Relaxed structures from a DFT study of gaseous Si(tBu)F3; name: (tert-butyl)trifluorosilane

They can include metastable forms and fragments. An ion may have rearranged or come apart. Learned potentials proposed many of the starting structures.

The neutral form of Si(tBu)F3 (4 C, 3 F, 9 H and 1 Si atoms, singlet), relaxed in ωB97X-D3(BJ):
17
pbc="F F F"
Si -1.418 -0.238 -0.957
C 0.544 -1.343 0.632
C 0.098 0.016 0.065
C -0.24 0.987 1.211
C 1.203 0.61 -0.827
H 1.448 -1.212 1.249
H 0.785 -2.059 -0.17
H -0.235 -1.794 1.268
H -0.569 1.967 0.831
H 0.654 1.151 1.837
H -1.036 0.589 1.86
H 2.118 0.77 -0.231
H 0.905 1.581 -1.253
H 1.459 -0.064 -1.661
F -2.608 -0.853 -0.105
F -1.95 1.122 -1.578
F -1.157 -1.229 -2.169

The cation of Si(tBu)F3 (4 C, 3 F, 9 H and 1 Si atoms, charge +1, doublet), relaxed in ωB97X-D3(BJ):
17
pbc="F F F"
Si -1.427 -0.241 -0.963
C 0.502 -1.379 0.613
C 0.258 0.044 0.174
C -0.293 1.001 1.201
C 1.178 0.612 -0.879
H 1.436 -1.341 1.216
H 0.7 -2.068 -0.221
H -0.286 -1.774 1.269
H -0.583 1.974 0.779
H 0.547 1.19 1.904
H -1.111 0.577 1.802
H 2.125 0.841 -0.345
H 0.823 1.562 -1.304
H 1.424 -0.105 -1.675
F -2.466 -0.882 -0.001
F -1.838 1.174 -1.453
F -0.991 -1.187 -2.116

The anion of Si(tBu)F3 (4 C, 3 F, 9 H and 1 Si atoms, charge -1, doublet), relaxed in ωB97X-D3(BJ):
17
pbc="F F F"
Si -1.526 -0.385 -1.015
C 0.545 -1.39 0.65
C 0.062 -0.063 0.046
C -0.26 0.922 1.179
C 1.177 0.533 -0.825
H 1.451 -1.236 1.273
H 0.796 -2.12 -0.138
H -0.233 -1.843 1.287
H -0.633 1.879 0.778
H 0.648 1.134 1.781
H -1.035 0.522 1.85
H 2.073 0.76 -0.21
H 0.848 1.471 -1.304
H 1.473 -0.157 -1.629
F -2.647 -0.422 0.275
F -1.986 1.129 -1.5
F -0.755 -0.734 -2.498
